Relaxed structures from a DFT study of an adlayer of Al(CH3) on Ir(111)

They can include metastable forms and reference structures, such as a clean host or a free molecule. Learned potentials proposed many of the starting structures, and made any amorphous part.

A slab (Al14C14H42Ir96), relaxed in rev-vdW-DF2 with the first 64 atoms held:
166
Lattice="10.9144 0 0 -5.4572 9.4522 0 0 0 30" pbc="T T F"
Ir 1.364 0.788 6
Ir 4.093 0.788 6
Ir 6.822 0.788 6
Ir 9.55 0.788 6
Ir 0 3.151 6
Ir 2.729 3.151 6
Ir 5.457 3.151 6
Ir 8.186 3.151 6
Ir -1.364 5.514 6
Ir 1.364 5.514 6
Ir 4.093 5.514 6
Ir 6.822 5.514 6
Ir -2.729 7.877 6
Ir 0 7.877 6
Ir 2.729 7.877 6
Ir 5.457 7.877 6
Ir 0 0 8.228
Ir 2.729 0 8.228
Ir 5.457 0 8.228
Ir 8.186 0 8.228
Ir -1.364 2.363 8.228
Ir 1.364 2.363 8.228
Ir 4.093 2.363 8.228
Ir 6.822 2.363 8.228
Ir -2.729 4.726 8.228
Ir 0 4.726 8.228
Ir 2.729 4.726 8.228
Ir 5.457 4.726 8.228
Ir -4.093 7.089 8.228
Ir -1.364 7.089 8.228
Ir 1.364 7.089 8.228
Ir 4.093 7.089 8.228
Ir 0 1.575 10.456
Ir 2.729 1.575 10.456
Ir 5.457 1.575 10.456
Ir 8.186 1.575 10.456
Ir -1.364 3.938 10.456
Ir 1.364 3.938 10.456
Ir 4.093 3.938 10.456
Ir 6.822 3.938 10.456
Ir -2.729 6.301 10.456
Ir 0 6.301 10.456
Ir 2.729 6.301 10.456
Ir 5.457 6.301 10.456
Ir -4.093 8.665 10.456
Ir -1.364 8.665 10.456
Ir 1.364 8.665 10.456
Ir 4.093 8.665 10.456
Ir 1.364 0.788 12.684
Ir 4.093 0.788 12.684
Ir 6.822 0.788 12.684
Ir 9.55 0.788 12.684
Ir 0 3.151 12.684
Ir 2.729 3.151 12.684
Ir 5.457 3.151 12.684
Ir 8.186 3.151 12.684
Ir -1.364 5.514 12.684
Ir 1.364 5.514 12.684
Ir 4.093 5.514 12.684
Ir 6.822 5.514 12.684
Ir -2.729 7.877 12.684
Ir 0 7.877 12.684
Ir 2.729 7.877 12.684
Ir 5.457 7.877 12.684
Ir -0.001 0.002 14.857
Ir 2.742 0.008 14.859
Ir 5.461 0.018 14.9
Ir 8.194 0.015 14.884
Ir -1.366 2.377 14.893
Ir 1.371 2.368 14.904
Ir 4.097 2.365 14.921
Ir 6.825 2.373 14.937
Ir -0.005 4.713 14.891
Ir 2.737 4.732 14.924
Ir 5.462 4.729 14.922
Ir 8.187 4.709 14.918
Ir 6.816 7.049 14.874
Ir -1.365 7.072 14.889
Ir 1.371 7.084 14.909
Ir 4.091 7.086 14.937
Ir -4.076 8.648 16.985
Ir 0.033 1.538 17.085
Ir 1.39 3.924 17.136
Ir 4.076 3.921 17.142
Ir 0.006 6.294 17.136
Ir -1.361 8.67 17.069
Ir 1.38 8.71 17.091
Ir 4.106 8.693 17.108
Ir 8.194 1.562 17.174
Ir 6.812 3.917 17.192
Ir -2.726 6.285 17.163
Ir 2.726 1.537 17.318
Ir 5.456 1.562 17.304
Ir 2.725 6.304 17.262
Ir 5.45 6.32 17.337
Ir -1.323 3.897 17.352
Al 1.124 0.502 19.047
Al 9.659 2.009 19.124
Al 2.705 3.262 19.13
Al 5.338 4.527 19.144
Al -1.356 7.223 19.076
Al -4.008 7.347 19.137
Al 1.282 7.327 19.072
Al 4.086 0.591 19.198
Al 6.948 0.839 19.166
Al 8.138 4.601 19.189
Al 0.217 4.718 19.154
Al 4.044 7.346 19.183
C -0.801 1.805 21.064
C 2.714 3.019 21.1
C 5.183 4.79 21.109
C 0.424 5.182 21.101
C 3.791 7.682 21.136
C 3.919 0.161 21.177
C 6.904 0.95 21.152
C 8.195 4.464 21.176
H 0.16 2.281 21.299
H 1.385 5.698 21.276
H 3.269 8.634 21.29
H 10.19 0.746 21.355
H 2.038 2.209 21.412
H 3.716 2.738 21.437
H 4.157 5.051 21.384
H 5.824 5.614 21.45
H -0.36 5.884 21.421
H -0.985 8.686 21.389
H -2.609 9.444 21.372
H 6.298 1.818 21.455
H 7.556 3.643 21.526
H -1.705 4.282 21.536
H 6.456 0.054 21.602
H 7.896 1.068 21.597
H 3.195 6.902 21.634
H 9.361 2.282 21.708
H 2.441 3.918 21.66
H 5.461 3.899 21.691
H -3.07 5.386 21.657
H 4.757 7.737 21.664
H 4.303 0.969 21.81
H 0.397 4.316 21.777
H -3.462 7.185 22.611
H -4.465 8.596 23.028
H -0.185 7.151 23.389
C -3.656 7.94 23.392
H 6.435 2.516 23.822
Al -2.023 8.959 23.84
H 0.56 8.67 23.946
H 3.116 9.344 23.859
H 2.422 1.897 24.009
H 0.435 3.218 23.997
C -0.311 8.006 24.073
H 7.045 4.16 24.151
H -0.651 4.619 24.213
H -4.057 7.397 24.265
H 4.156 1.954 24.401
H 10.233 0.126 24.459
C 3.24 1.35 24.503
Al 8.937 2.387 24.484
C 7.104 3.108 24.468
C 9.186 0.439 24.594
C -0.43 3.599 24.564
H -0.241 7.595 25.096
H 6.67 3.05 25.483
H 8.864 0.075 25.585
H 2.998 1.336 25.581
H -0.083 3.691 25.61

A slab (Al14C14H42Ir96), relaxed in rev-vdW-DF2 with the first 64 atoms held:
166
Lattice="10.9144 0 0 -5.4572 9.4522 0 0 0 30" pbc="T T F"
Ir 1.364 0.788 6
Ir 4.093 0.788 6
Ir 6.822 0.788 6
Ir 9.55 0.788 6
Ir 0 3.151 6
Ir 2.729 3.151 6
Ir 5.457 3.151 6
Ir 8.186 3.151 6
Ir -1.364 5.514 6
Ir 1.364 5.514 6
Ir 4.093 5.514 6
Ir 6.822 5.514 6
Ir -2.729 7.877 6
Ir 0 7.877 6
Ir 2.729 7.877 6
Ir 5.457 7.877 6
Ir 0 0 8.228
Ir 2.729 0 8.228
Ir 5.457 0 8.228
Ir 8.186 0 8.228
Ir -1.364 2.363 8.228
Ir 1.364 2.363 8.228
Ir 4.093 2.363 8.228
Ir 6.822 2.363 8.228
Ir -2.729 4.726 8.228
Ir 0 4.726 8.228
Ir 2.729 4.726 8.228
Ir 5.457 4.726 8.228
Ir -4.093 7.089 8.228
Ir -1.364 7.089 8.228
Ir 1.364 7.089 8.228
Ir 4.093 7.089 8.228
Ir 0 1.575 10.456
Ir 2.729 1.575 10.456
Ir 5.457 1.575 10.456
Ir 8.186 1.575 10.456
Ir -1.364 3.938 10.456
Ir 1.364 3.938 10.456
Ir 4.093 3.938 10.456
Ir 6.822 3.938 10.456
Ir -2.729 6.301 10.456
Ir 0 6.301 10.456
Ir 2.729 6.301 10.456
Ir 5.457 6.301 10.456
Ir -4.093 8.665 10.456
Ir -1.364 8.665 10.456
Ir 1.364 8.665 10.456
Ir 4.093 8.665 10.456
Ir 1.364 0.788 12.684
Ir 4.093 0.788 12.684
Ir 6.822 0.788 12.684
Ir 9.55 0.788 12.684
Ir 0 3.151 12.684
Ir 2.729 3.151 12.684
Ir 5.457 3.151 12.684
Ir 8.186 3.151 12.684
Ir -1.364 5.514 12.684
Ir 1.364 5.514 12.684
Ir 4.093 5.514 12.684
Ir 6.822 5.514 12.684
Ir -2.729 7.877 12.684
Ir 0 7.877 12.684
Ir 2.729 7.877 12.684
Ir 5.457 7.877 12.684
Ir 2.746 0.015 14.866
Ir 5.463 0.005 14.871
Ir 8.209 0.004 14.874
Ir 10.901 0.014 14.884
Ir -1.362 2.362 14.906
Ir 1.374 2.381 14.903
Ir 4.106 2.38 14.884
Ir 6.831 2.37 14.909
Ir -2.727 4.73 14.924
Ir 0.001 4.733 14.909
Ir 2.737 4.724 14.943
Ir 5.446 4.727 14.918
Ir 1.369 7.048 14.89
Ir -1.367 7.086 14.924
Ir 4.091 7.071 14.919
Ir 6.819 7.058 14.888
Ir -4.078 8.681 16.991
Ir 1.38 8.656 16.986
Ir 5.504 1.531 17.125
Ir 2.736 1.567 17.11
Ir -1.386 3.908 17.136
Ir 6.837 3.929 17.135
Ir -1.357 8.692 17.116
Ir 4.101 8.675 17.142
Ir 0.044 1.555 17.192
Ir 1.341 3.917 17.156
Ir 5.455 6.315 17.233
Ir 8.204 1.544 17.337
Ir 4.122 3.871 17.347
Ir -2.732 6.306 17.258
Ir -0.036 6.314 17.263
Ir 2.726 6.287 17.314
Al 6.676 0.504 19.082
Al 1.581 0.63 19.051
Al 4.15 1.896 19.143
Al 8.137 3.289 19.139
Al -0.134 4.541 19.11
Al 1.305 7.335 19.091
Al -4.111 7.385 19.074
Al 9.698 0.725 19.188
Al 2.643 4.498 19.183
Al 5.642 4.69 19.16
Al 4.066 7.274 19.2
Al -1.423 7.354 19.203
C 10.253 0.781 21.125
C 4.402 1.541 21.098
C 7.991 3.028 21.103
C 2.576 4.088 21.129
C -0.369 4.741 21.073
C 5.731 5.039 21.122
C 3.561 7.45 21.143
H 4.914 0.579 21.238
C -1.626 7.635 21.194
H -0.153 1.735 21.335
H 7.166 2.332 21.329
H 1.99 3.165 21.262
H -1.406 4.991 21.313
H 2.895 8.308 21.299
H -5.405 9.427 21.344
H 6.636 5.622 21.366
H -2.14 8.588 21.376
H 8.902 2.587 21.509
H 0.256 5.555 21.464
H 4.879 5.625 21.468
H 3.041 6.562 21.526
H 3.446 1.486 21.641
H 5.017 2.307 21.59
H -0.11 3.829 21.627
H 3.566 3.916 21.557
H 7.813 3.951 21.659
H 5.763 4.122 21.722
H 2.084 4.858 21.733
H -2.215 6.841 21.676
H -0.632 7.665 21.676
H 9.398 0.679 21.813
H 4.454 7.611 21.762
H 6.845 0.013 22.337
H -4.121 7.996 22.934
H 1.785 1.839 23.243
C 6.913 0.065 23.438
H 6.782 1.121 23.722
H 5.379 7.259 23.74
H 2.481 9.211 23.705
H 0.351 2.709 23.84
H 1.35 6.068 23.776
C 6.235 7.938 23.883
C 1.09 1.93 24.092
H -0.374 5.78 24.12
Al 0.135 8.322 24.282
H 3.353 0.111 24.378
C 0.5 6.394 24.397
Al 0.223 0.238 24.595
H -4.013 7.442 24.611
H 1.674 2.328 24.941
C -1.44 9.122 25.14
H 0.746 6.125 25.44
H -2.032 8.407 25.731
H 4.316 0.499 25.805
H 9.031 1.113 25.83
C 9.746 0.289 25.987
H 3.719 8.803 26.067
H 10.211 0.469 26.972

A slab (Al14C14H42Ir96), relaxed in rev-vdW-DF2 with the first 64 atoms held:
166
Lattice="10.9144 0 0 -5.4572 9.4522 0 0 0 30" pbc="T T F"
Ir 1.364 0.788 6
Ir 4.093 0.788 6
Ir 6.822 0.788 6
Ir 9.55 0.788 6
Ir 0 3.151 6
Ir 2.729 3.151 6
Ir 5.457 3.151 6
Ir 8.186 3.151 6
Ir -1.364 5.514 6
Ir 1.364 5.514 6
Ir 4.093 5.514 6
Ir 6.822 5.514 6
Ir -2.729 7.877 6
Ir 0 7.877 6
Ir 2.729 7.877 6
Ir 5.457 7.877 6
Ir 0 0 8.228
Ir 2.729 0 8.228
Ir 5.457 0 8.228
Ir 8.186 0 8.228
Ir -1.364 2.363 8.228
Ir 1.364 2.363 8.228
Ir 4.093 2.363 8.228
Ir 6.822 2.363 8.228
Ir -2.729 4.726 8.228
Ir 0 4.726 8.228
Ir 2.729 4.726 8.228
Ir 5.457 4.726 8.228
Ir -4.093 7.089 8.228
Ir -1.364 7.089 8.228
Ir 1.364 7.089 8.228
Ir 4.093 7.089 8.228
Ir 0 1.575 10.456
Ir 2.729 1.575 10.456
Ir 5.457 1.575 10.456
Ir 8.186 1.575 10.456
Ir -1.364 3.938 10.456
Ir 1.364 3.938 10.456
Ir 4.093 3.938 10.456
Ir 6.822 3.938 10.456
Ir -2.729 6.301 10.456
Ir 0 6.301 10.456
Ir 2.729 6.301 10.456
Ir 5.457 6.301 10.456
Ir -4.093 8.665 10.456
Ir -1.364 8.665 10.456
Ir 1.364 8.665 10.456
Ir 4.093 8.665 10.456
Ir 1.364 0.788 12.684
Ir 4.093 0.788 12.684
Ir 6.822 0.788 12.684
Ir 9.55 0.788 12.684
Ir 0 3.151 12.684
Ir 2.729 3.151 12.684
Ir 5.457 3.151 12.684
Ir 8.186 3.151 12.684
Ir -1.364 5.514 12.684
Ir 1.364 5.514 12.684
Ir 4.093 5.514 12.684
Ir 6.822 5.514 12.684
Ir -2.729 7.877 12.684
Ir 0 7.877 12.684
Ir 2.729 7.877 12.684
Ir 5.457 7.877 12.684
Ir 5.459 0.016 14.892
Ir 8.2 0.006 14.889
Ir -1.368 2.368 14.925
Ir 1.368 2.369 14.894
Ir 4.102 2.382 14.898
Ir 6.826 2.373 14.936
Ir 0.009 4.71 14.899
Ir 2.748 4.729 14.914
Ir 5.452 4.726 14.933
Ir 8.185 4.713 14.929
Ir -1.365 7.078 14.89
Ir 1.381 7.082 14.877
Ir 4.105 7.075 14.905
Ir 6.813 7.054 14.879
Ir -2.727 9.448 14.876
Ir -5.456 9.451 14.888
Ir -4.071 8.642 17.05
Ir 2.718 1.538 17.094
Ir 1.357 3.931 17.125
Ir 6.84 3.933 17.142
Ir -0.02 6.295 17.073
Ir -1.359 8.661 17.063
Ir 1.359 8.704 17.058
Ir 4.099 8.689 17.099
Ir 0.023 1.561 17.194
Ir 5.453 1.556 17.236
Ir -2.688 6.304 17.19
Ir 2.729 6.33 17.195
Ir 4.081 3.912 17.295
Ir 5.481 6.315 17.333
Ir 8.19 1.551 17.366
Ir -1.337 3.948 17.398
Al 1.153 7.236 18.946
Al 1.541 0.55 19.042
Al 3.961 2.118 19.128
Al 2.576 4.749 19.11
Al -3.873 7.236 19.135
Al 4.052 7.281 19.131
Al 6.643 0.592 19.159
Al 9.691 0.625 19.219
Al 0.222 3.123 19.18
Al 8.051 3.217 19.192
Al 5.565 4.63 19.164
Al -1.274 5.774 19.174
H 4.585 0.142 20.536
H -1.093 7.866 20.652
C 2.106 5.338 20.968
H -2.425 8.964 20.993
C 6.812 0.358 21.142
C 3.441 2.163 21.057
C 5.334 4.423 21.126
H 7.467 5.823 21.145
H 2.068 6.43 21.088
C -3.834 6.838 21.076
C 4.018 7.559 21.13
C -1.351 8.812 21.136
C 0.395 2.764 21.183
C 7.979 3.168 21.164
H 1.098 5.003 21.155
C -0.953 5.717 21.161
H 2.688 1.407 21.29
H 0.931 1.809 21.27
H 4.967 8.086 21.3
H 3.044 3.131 21.372
H 5.255 3.368 21.37
H 3.162 8.171 21.438
H 1.129 8.765 21.404
H 7.83 0.563 21.475
H 8.681 2.416 21.524
H 7.007 2.843 21.527
H -0.723 4.706 21.503
H 4.408 4.891 21.455
H -0.121 6.359 21.452
H -0.611 2.718 21.624
H 6.12 6.831 21.578
H -3.166 7.482 21.641
H 6.156 1.051 21.694
H 4.285 1.941 21.718
H 8.216 4.112 21.662
H 6.137 4.823 21.736
H -1.804 6.058 21.749
H 0.965 3.436 21.831
H 2.718 4.963 21.8
H 4.053 6.678 21.78
Al 10.326 0.539 21.962
H -3.488 9.274 22.55
Al -0.623 8.961 22.996
C -4.459 9.433 23.024
H 1.098 6.97 23.235
H 8.118 1.439 23.35
C 9.069 0.912 23.475
H -4.719 8.515 23.579
H 1.125 0.785 23.77
H 3.588 1.629 23.926
C 0.347 7.478 23.861
H 3.398 9.381 23.933
C 4.513 1.077 24.148
H 5.345 1.801 24.094
H 9.673 1.476 24.207
H -0.357 6.695 24.194
H 0.863 7.852 24.76
H 4.465 0.743 25.197

A slab (Al14C14H42Ir96), relaxed in rev-vdW-DF2 with the first 64 atoms held:
166
Lattice="10.9144 0 0 -5.4572 9.4522 0 0 0 30" pbc="T T F"
Ir 1.364 0.788 6
Ir 4.093 0.788 6
Ir 6.822 0.788 6
Ir 9.55 0.788 6
Ir 0 3.151 6
Ir 2.729 3.151 6
Ir 5.457 3.151 6
Ir 8.186 3.151 6
Ir -1.364 5.514 6
Ir 1.364 5.514 6
Ir 4.093 5.514 6
Ir 6.822 5.514 6
Ir -2.729 7.877 6
Ir 0 7.877 6
Ir 2.729 7.877 6
Ir 5.457 7.877 6
Ir 0 0 8.228
Ir 2.729 0 8.228
Ir 5.457 0 8.228
Ir 8.186 0 8.228
Ir -1.364 2.363 8.228
Ir 1.364 2.363 8.228
Ir 4.093 2.363 8.228
Ir 6.822 2.363 8.228
Ir -2.729 4.726 8.228
Ir 0 4.726 8.228
Ir 2.729 4.726 8.228
Ir 5.457 4.726 8.228
Ir -4.093 7.089 8.228
Ir -1.364 7.089 8.228
Ir 1.364 7.089 8.228
Ir 4.093 7.089 8.228
Ir 0 1.575 10.456
Ir 2.729 1.575 10.456
Ir 5.457 1.575 10.456
Ir 8.186 1.575 10.456
Ir -1.364 3.938 10.456
Ir 1.364 3.938 10.456
Ir 4.093 3.938 10.456
Ir 6.822 3.938 10.456
Ir -2.729 6.301 10.456
Ir 0 6.301 10.456
Ir 2.729 6.301 10.456
Ir 5.457 6.301 10.456
Ir -4.093 8.665 10.456
Ir -1.364 8.665 10.456
Ir 1.364 8.665 10.456
Ir 4.093 8.665 10.456
Ir 1.364 0.788 12.684
Ir 4.093 0.788 12.684
Ir 6.822 0.788 12.684
Ir 9.55 0.788 12.684
Ir 0 3.151 12.684
Ir 2.729 3.151 12.684
Ir 5.457 3.151 12.684
Ir 8.186 3.151 12.684
Ir -1.364 5.514 12.684
Ir 1.364 5.514 12.684
Ir 4.093 5.514 12.684
Ir 6.822 5.514 12.684
Ir -2.729 7.877 12.684
Ir 0 7.877 12.684
Ir 2.729 7.877 12.684
Ir 5.457 7.877 12.684
Ir 0.006 0.003 14.917
Ir 5.477 0.01 14.883
Ir 8.189 0.003 14.884
Ir 4.08 2.345 14.908
Ir 9.556 2.341 14.892
Ir 1.361 2.364 14.928
Ir 6.818 2.359 14.886
Ir -2.709 4.737 14.883
Ir 0.003 4.729 14.884
Ir 2.735 4.729 14.917
Ir 5.448 4.725 14.873
Ir -1.368 7.085 14.886
Ir 1.37 7.067 14.892
Ir 4.089 7.09 14.928
Ir 6.808 7.071 14.908
Ir -2.738 9.451 14.873
Ir 6.834 3.962 17.037
Ir -1.352 8.688 17.037
Ir -1.33 3.894 17.099
Ir 4.089 3.892 17.109
Ir -4.097 8.618 17.108
Ir 1.399 8.62 17.099
Ir 2.74 1.514 17.235
Ir 8.165 1.595 17.18
Ir 1.392 3.958 17.207
Ir 5.469 6.24 17.235
Ir -0.021 6.321 17.18
Ir 4.121 8.684 17.207
Ir 0.032 1.545 17.318
Ir 5.438 1.639 17.298
Ir 2.761 6.271 17.318
Ir -2.748 6.365 17.298
H 5.053 4.569 19.043
Al -2.641 4.693 18.986
H -3.134 9.294 19.043
Al 0.088 9.419 18.986
Al 8.075 0.049 19.075
Al 6.789 2.616 19.139
Al -0.111 4.775 19.075
Al -1.397 7.342 19.139
Al 9.5 2.265 19.2
Al 1.334 2.528 19.17
Al 1.314 6.99 19.2
Al 4.063 7.254 19.17
C 2.692 0.871 19.268
Al 2.885 4.687 19.251
C 5.42 5.598 19.268
Al -5.301 9.413 19.251
Al 4.173 2.365 19.469
Al -4.012 7.091 19.47
H 3.634 0.541 19.749
H 6.363 5.268 19.75
H 2.123 1.149 20.176
H 4.851 5.875 20.177
C 6.742 0.226 20.77
C -1.444 4.953 20.77
C 1.127 3.139 21.109
C 6.629 3.276 21.083
H -2.369 4.427 21.06
C 3.855 7.865 21.109
C -1.556 8.002 21.083
H 0.361 9.152 21.06
C 0.847 0.062 21.218
H 6.663 1.203 21.235
C 9.312 1.841 21.214
H 6.459 4.344 21.193
C 3.575 4.788 21.219
H -1.522 5.93 21.235
C 1.127 6.567 21.214
H -1.725 9.071 21.193
H 1.155 4.22 21.254
H 4.539 4.283 21.267
H -0.706 4.383 21.343
H 3.883 8.946 21.254
H -3.647 9.01 21.267
H 2.023 9.109 21.343
H 8.405 1.338 21.527
H 0.22 6.063 21.527
H 1.02 1.068 21.601
H 10.13 1.233 21.578
C 4.065 1.852 21.553
H 0.245 2.769 21.622
H 7.56 3.069 21.612
H 3.749 5.794 21.601
H 1.945 5.959 21.578
C 6.794 6.579 21.555
H 2.974 7.495 21.623
H -0.627 7.793 21.613
H 1.991 2.761 21.658
H 5.86 2.807 21.694
H -2.327 7.535 21.694
H 4.72 7.488 21.658
H 3.13 1.322 21.775
H -1.578 2.768 21.797
H 5.859 6.048 21.777
H 1.151 7.493 21.798
H 4.852 1.17 21.893
H -3.334 5.897 21.895
H 2.936 4.306 21.956
H 5.665 9.032 21.956
H 4.093 2.698 22.246
H -4.094 7.425 22.247

A slab (Al14C14H42Ir96), relaxed in rev-vdW-DF2 with the first 64 atoms held:
166
Lattice="10.9144 0 0 -5.4572 9.4522 0 0 0 30" pbc="T T F"
Ir 1.364 0.788 6
Ir 4.093 0.788 6
Ir 6.822 0.788 6
Ir 9.55 0.788 6
Ir 0 3.151 6
Ir 2.729 3.151 6
Ir 5.457 3.151 6
Ir 8.186 3.151 6
Ir -1.364 5.514 6
Ir 1.364 5.514 6
Ir 4.093 5.514 6
Ir 6.822 5.514 6
Ir -2.729 7.877 6
Ir 0 7.877 6
Ir 2.729 7.877 6
Ir 5.457 7.877 6
Ir 0 0 8.228
Ir 2.729 0 8.228
Ir 5.457 0 8.228
Ir 8.186 0 8.228
Ir -1.364 2.363 8.228
Ir 1.364 2.363 8.228
Ir 4.093 2.363 8.228
Ir 6.822 2.363 8.228
Ir -2.729 4.726 8.228
Ir 0 4.726 8.228
Ir 2.729 4.726 8.228
Ir 5.457 4.726 8.228
Ir -4.093 7.089 8.228
Ir -1.364 7.089 8.228
Ir 1.364 7.089 8.228
Ir 4.093 7.089 8.228
Ir 0 1.575 10.456
Ir 2.729 1.575 10.456
Ir 5.457 1.575 10.456
Ir 8.186 1.575 10.456
Ir -1.364 3.938 10.456
Ir 1.364 3.938 10.456
Ir 4.093 3.938 10.456
Ir 6.822 3.938 10.456
Ir -2.729 6.301 10.456
Ir 0 6.301 10.456
Ir 2.729 6.301 10.456
Ir 5.457 6.301 10.456
Ir -4.093 8.665 10.456
Ir -1.364 8.665 10.456
Ir 1.364 8.665 10.456
Ir 4.093 8.665 10.456
Ir 1.364 0.788 12.684
Ir 4.093 0.788 12.684
Ir 6.822 0.788 12.684
Ir 9.55 0.788 12.684
Ir 0 3.151 12.684
Ir 2.729 3.151 12.684
Ir 5.457 3.151 12.684
Ir 8.186 3.151 12.684
Ir -1.364 5.514 12.684
Ir 1.364 5.514 12.684
Ir 4.093 5.514 12.684
Ir 6.822 5.514 12.684
Ir -2.729 7.877 12.684
Ir 0 7.877 12.684
Ir 2.729 7.877 12.684
Ir 5.457 7.877 12.684
Ir 4.123 7.102 14.849
Ir 0 0.004 14.912
Ir 5.495 0.014 14.893
Ir 6.82 2.349 14.937
Ir 1.366 2.352 14.865
Ir 4.096 2.367 14.914
Ir 9.534 2.35 14.931
Ir -2.718 4.72 14.925
Ir -0.029 4.729 14.89
Ir 2.744 4.738 14.858
Ir 5.461 4.71 14.912
Ir -1.349 7.081 14.888
Ir 1.337 7.101 14.892
Ir 6.821 7.076 14.884
Ir -2.738 9.427 14.861
Ir 8.177 -0.001 14.962
Ir 2.751 6.38 16.943
Ir 2.776 1.526 17.035
Ir 1.361 3.982 16.999
Ir -1.306 8.707 16.993
Ir 5.419 6.288 17.146
Ir 0.011 1.536 17.222
Ir 6.807 3.932 17.188
Ir -2.728 6.321 17.158
Ir -4.088 8.633 17.171
Ir 4.124 8.611 17.214
Ir 8.175 1.515 17.289
Ir -1.346 3.895 17.276
Ir 4.101 3.907 17.355
Ir 5.414 1.563 17.46
Ir 0.061 6.283 17.456
Ir 1.395 8.578 17.555
H 2.568 0.265 18.574
Al 2.572 4.989 18.833
Al 1.369 2.623 18.903
Al -1.528 7.43 18.95
Al -2.751 4.826 19.086
Al 6.694 7.092 19.137
Al 9.563 2.264 19.227
Al 6.879 2.424 19.217
Al -5.3 9.443 19.243
C 2.659 1.197 19.266
Al -0.188 4.696 19.296
Al 5.383 4.896 19.283
Al 2.953 9.246 19.305
Al 5.544 0.064 19.407
Al 4.09 2.601 19.59
Al 1.061 7.023 19.682
H 3.509 0.856 19.847
H 3.918 6.463 19.779
H 1.868 0.949 20.003
C 2.912 6.311 20.21
H 2.74 7.402 20.262
H -2.571 8.475 20.513
C -1.486 8.476 20.67
C 1.049 3.768 20.753
C -1.712 5.331 20.819
H 1.382 2.723 20.895
H 1.946 4.351 20.982
H -1.878 6.384 21.009
H 4.142 0.029 21.056
C 6.905 3.032 21.117
C 6.805 6.907 21.202
H 4.306 8.036 21.248
C 0.844 0.232 21.272
C 6.262 0.381 21.299
C -1.282 2.349 21.261
H 7.105 4.087 21.265
C 4.835 4.953 21.342
H -0.741 5.15 21.286
H 2.945 6.046 21.258
C 3.491 8.764 21.262
H 5.876 2.892 21.421
H 7.261 0.729 21.523
H 3.875 4.482 21.531
H -2.388 4.829 21.516
H 6.84 5.867 21.516
H -1.246 7.866 21.537
H -3.692 9.146 21.483
H 1.08 1.251 21.596
H 8.876 1.669 21.623
H 0.397 3.85 21.63
H 4.725 5.998 21.611
H 5.894 7.321 21.636
H -0.355 2.014 21.704
C 3.722 2.315 21.672
H -1.523 3.313 21.697
H -3.29 7.399 21.725
H 9.28 0.158 21.85
H 5.573 1.039 21.83
H 7.498 2.483 21.834
C 0.777 6.696 21.792
H 2.679 8.322 21.838
H 0.708 8.854 21.767
H 3.36 1.299 21.895
H 2.909 2.965 22.018
H -5.333 9.317 22.003
H 5.527 4.535 22.068
H 1.012 5.66 22.063
H -0.163 6.92 22.309
H 1.544 7.269 22.329
H 4.527 2.513 22.39

A slab (Ir96), relaxed in rev-vdW-DF2 with the first 64 atoms held:
96
Lattice="10.9144 0 0 -5.4572 9.4522 0 0 0 30" pbc="T T F"
Ir 1.364 0.788 6
Ir 4.093 0.788 6
Ir 6.822 0.788 6
Ir 9.55 0.788 6
Ir 0 3.151 6
Ir 2.729 3.151 6
Ir 5.457 3.151 6
Ir 8.186 3.151 6
Ir -1.364 5.514 6
Ir 1.364 5.514 6
Ir 4.093 5.514 6
Ir 6.822 5.514 6
Ir -2.729 7.877 6
Ir 0 7.877 6
Ir 2.729 7.877 6
Ir 5.457 7.877 6
Ir 0 0 8.228
Ir 2.729 0 8.228
Ir 5.457 0 8.228
Ir 8.186 0 8.228
Ir -1.364 2.363 8.228
Ir 1.364 2.363 8.228
Ir 4.093 2.363 8.228
Ir 6.822 2.363 8.228
Ir -2.729 4.726 8.228
Ir 0 4.726 8.228
Ir 2.729 4.726 8.228
Ir 5.457 4.726 8.228
Ir -4.093 7.089 8.228
Ir -1.364 7.089 8.228
Ir 1.364 7.089 8.228
Ir 4.093 7.089 8.228
Ir 0 1.575 10.456
Ir 2.729 1.575 10.456
Ir 5.457 1.575 10.456
Ir 8.186 1.575 10.456
Ir -1.364 3.938 10.456
Ir 1.364 3.938 10.456
Ir 4.093 3.938 10.456
Ir 6.822 3.938 10.456
Ir -2.729 6.301 10.456
Ir 0 6.301 10.456
Ir 2.729 6.301 10.456
Ir 5.457 6.301 10.456
Ir -4.093 8.665 10.456
Ir -1.364 8.665 10.456
Ir 1.364 8.665 10.456
Ir 4.093 8.665 10.456
Ir 1.364 0.788 12.684
Ir 4.093 0.788 12.684
Ir 6.822 0.788 12.684
Ir 9.55 0.788 12.684
Ir 0 3.151 12.684
Ir 2.729 3.151 12.684
Ir 5.457 3.151 12.684
Ir 8.186 3.151 12.684
Ir -1.364 5.514 12.684
Ir 1.364 5.514 12.684
Ir 4.093 5.514 12.684
Ir 6.822 5.514 12.684
Ir -2.729 7.877 12.684
Ir 0 7.877 12.684
Ir 2.729 7.877 12.684
Ir 5.457 7.877 12.684
Ir -1.36 2.361 14.903
Ir 1.368 2.361 14.903
Ir 4.097 2.361 14.904
Ir 6.826 2.36 14.903
Ir -2.724 4.724 14.902
Ir 0.004 4.724 14.903
Ir 2.733 4.724 14.903
Ir 5.461 4.724 14.904
Ir -4.089 7.087 14.904
Ir -1.36 7.087 14.903
Ir 1.369 7.087 14.904
Ir 4.097 7.087 14.903
Ir -5.453 9.45 14.902
Ir -2.724 9.45 14.903
Ir 0.004 9.45 14.903
Ir 2.733 9.45 14.903
Ir 0.014 1.567 17.084
Ir 2.74 1.569 17.085
Ir 5.471 1.568 17.084
Ir 8.198 1.569 17.085
Ir -1.352 3.931 17.084
Ir 1.377 3.93 17.084
Ir 4.105 3.931 17.086
Ir 6.836 3.93 17.084
Ir -2.715 6.293 17.084
Ir 0.012 6.294 17.085
Ir 2.742 6.294 17.085
Ir 5.47 6.294 17.086
Ir -4.082 8.657 17.085
Ir -1.351 8.657 17.085
Ir 1.377 8.658 17.085
Ir 4.106 8.658 17.084
